Relaxed point defects in Hf18N36Zn17 (P3m1)

Each is one defect in a periodic cell, named by the atoms that it adds and removes. Nearby atoms may have rearranged, and its site needn't be the most stable one. Unless it was free, the lattice is the bulk crystal's, which may come from another functional.

One interstitial H atom (HHf18N36Zn17), relaxed in r2SCAN with the lattice free:
72
Lattice="4.8691 8.4335 0 4.8691 -8.4335 0 0 -16.8669 -10.556" pbc="T T T"
Hf 4.881 -21.549 -10.472
Hf 3.259 -18.739 -10.472
Hf 6.503 -18.739 -10.472
Hf 1.657 -15.915 -10.502
Hf 4.881 -15.93 -10.467
Hf 8.106 -15.915 -10.502
Hf 3.256 -13.115 -10.467
Hf 6.506 -13.115 -10.467
Hf 4.881 -10.33 -10.502
N 4.881 -19.675 -9.491
N 3.254 -16.863 -9.501
N 6.508 -16.863 -9.501
N 1.634 -14.058 -9.501
N 4.881 -14.053 -9.504
N 8.128 -14.058 -9.501
N 3.261 -11.239 -9.501
N 6.501 -11.239 -9.501
N 4.881 -8.431 -9.488
H 4.881 -8.431 -8.465
Zn 3.226 -16.896 -7.567
Zn 6.536 -16.896 -7.567
Zn 1.591 -14.065 -7.567
Zn 4.881 -14.053 -7.572
Zn 8.171 -14.065 -7.567
Zn 3.247 -11.198 -7.567
Zn 6.515 -11.198 -7.567
Zn 4.881 -19.675 -7.545
N 3.258 -14.99 -6.57
N 6.504 -14.99 -6.57
N 4.881 -12.179 -6.57
N 4.881 -17.801 -6.541
N 1.635 -12.179 -6.541
N 8.127 -12.179 -6.541
N 3.183 -9.411 -6.488
N 6.579 -9.411 -6.488
N 4.881 -6.47 -6.488
Hf 4.881 -10.272 -5.304
Hf 3.287 -7.51 -5.304
Hf 6.475 -7.51 -5.304
Hf 4.881 -15.933 -5.202
Hf 3.253 -13.113 -5.202
Hf 6.509 -13.113 -5.202
Hf 1.645 -10.299 -5.161
Hf 8.117 -10.299 -5.161
Hf 4.881 -4.694 -5.161
N 4.881 -8.431 -4.262
N 4.881 -14.053 -4.228
N 3.277 -11.249 -4.222
N 6.485 -11.249 -4.222
N 1.638 -8.41 -4.222
N 8.124 -8.41 -4.222
N 3.242 -5.633 -4.222
N 6.52 -5.633 -4.222
N 4.881 -2.808 -4.184
Zn 4.881 -8.431 -2.337
Zn 3.256 -5.621 -2.305
Zn 6.506 -5.621 -2.305
Zn 1.633 -2.81 -2.305
Zn 4.881 -2.808 -2.273
Zn 8.129 -2.81 -2.305
Zn 3.258 0.005 -2.305
Zn 6.504 0.005 -2.305
Zn 4.881 2.814 -2.301
N 4.881 -6.568 -1.265
N 3.256 -3.747 -1.257
N 6.506 -3.747 -1.257
N 1.625 -0.929 -1.265
N 4.881 -0.932 -1.257
N 8.137 -0.929 -1.265
N 3.259 1.877 -1.26
N 6.504 1.877 -1.26
N 4.881 4.687 -1.26
